Relaxed surfaces of AgAlCd2S4 (I-42m)

Miller indices refer to the conventional cell with roughly a = 5.7 Å, c = 11.4 Å. A slab's termination, or an adsorbate's site, needn't be the most stable one. Unless it was free, the lattice is the bulk crystal's, which may come from another functional.

A (101) slab (3 Ag, 3 Al, 6 Cd and 12 S atoms), relaxed in r2SCAN with the first 10 atoms held:
24
Lattice="5.8209 0 0 -2.9105 6.2167 0 0 0 29.0219" pbc="T T F"
S -1.321 5.359 11.535
Ag 2.91 3.492 12.344
S 4.5 1.624 13.152
Cd 0 5.919 13.629
S 1.321 3.871 14.343
Al 0 2.129 14.915
S 1.321 0.387 15.488
Cd 2.91 4.556 16.201
S 4.5 2.634 16.678
Ag 2.91 0.766 17.487
S -0.94 4.374 7.764
Ag -2.739 5.86 8.111
Cd 3.245 2.892 8.894
S 4.164 0.58 9.26
Al -0.009 4.964 9.749
S 1.281 3.192 10.326
Cd 0.065 1.103 11.192
S 1.568 5.11 18.21
Cd -0.026 3.285 18.92
S 1.221 1.132 19.373
Al 2.829 5.587 20.097
S -1.639 3.892 20.688
Cd 3.198 1.611 20.863
S 1.539 6.005 21.805

A (001) slab (3 Ag, 3 Al, 6 Cd and 12 S atoms), relaxed in r2SCAN:
24
Lattice="5.8209 0 0 0 5.8209 0 0 0 30.8799" pbc="T T F"
Cd 0 2.91 8.452
S 1.461 1.086 8.597
S 4.36 4.735 8.597
Ag 2.91 2.91 9.788
Al 0 0 9.944
S 4.518 1.367 11.213
S 1.303 4.454 11.213
Cd 2.91 0 12.637
Cd 0 2.91 12.749
S 1.605 1.572 14.169
S 4.216 4.249 14.169
Ag 0 0 15.44
Al 2.91 2.91 15.44
S 4.216 1.572 16.711
S 1.605 4.249 16.711
Cd 0 2.91 18.131
Cd 2.91 0 18.243
S 1.303 1.367 19.667
S 4.518 4.454 19.667
Al 0 0 20.936
Ag 2.91 2.91 21.092
S 4.36 1.086 22.283
S 1.461 4.735 22.283
Cd 0 2.91 22.428

A (102) slab (6 Ag, 6 Al, 12 Cd and 24 S atoms), relaxed in r2SCAN:
48
Lattice="5.8209 0 0 0 16.0074 0 0 0 24.7196" pbc="T T F"
S 4.451 7.888 6.971
S 4.157 12.042 7.025
S 4.634 3.754 7.422
S 4.185 15.663 7.382
Ag 3.294 5.891 7.825
Cd 3.236 9.822 7.758
Al 3.217 13.767 7.912
Cd 3.199 1.901 8.027
Cd 5.683 7.695 9.104
Ag 5.6 11.677 9.091
Al 5.771 3.791 9.323
S 1.499 13.697 9.286
Cd 5.808 15.747 9.349
S 1.3 5.6 9.362
S 1.239 1.901 9.506
S 1.443 9.74 9.518
S 4.46 3.704 11.19
S 4.186 7.862 11.261
Al 2.801 9.641 11.326
S 4.111 11.506 11.264
Cd 2.864 5.693 11.368
Ag 2.908 1.668 11.505
Cd 2.797 13.674 11.53
S 4.449 15.594 11.515
Ag 5.818 7.526 13.214
S 1.538 9.607 13.204
Cd 5.707 11.528 13.189
Cd 5.775 3.501 13.352
Al 5.711 15.561 13.394
S 1.276 1.332 13.458
S 1.549 5.49 13.53
S 1.201 13.695 13.456
S 4.149 7.293 15.214
S 4.353 15.462 15.202
S 4.21 3.594 15.357
Al 2.861 5.403 15.396
Cd 2.898 9.455 15.371
S 4.409 11.505 15.434
Cd 2.773 1.499 15.616
Ag 2.69 13.525 15.629
Cd 0.289 7.293 16.693
Al 0.307 11.435 16.808
Ag 0.384 3.303 16.895
Cd 0.325 15.379 16.961
S 1.723 5.44 17.298
S 1.274 9.539 17.337
S 1.54 1.306 17.748
S 1.247 13.16 17.695
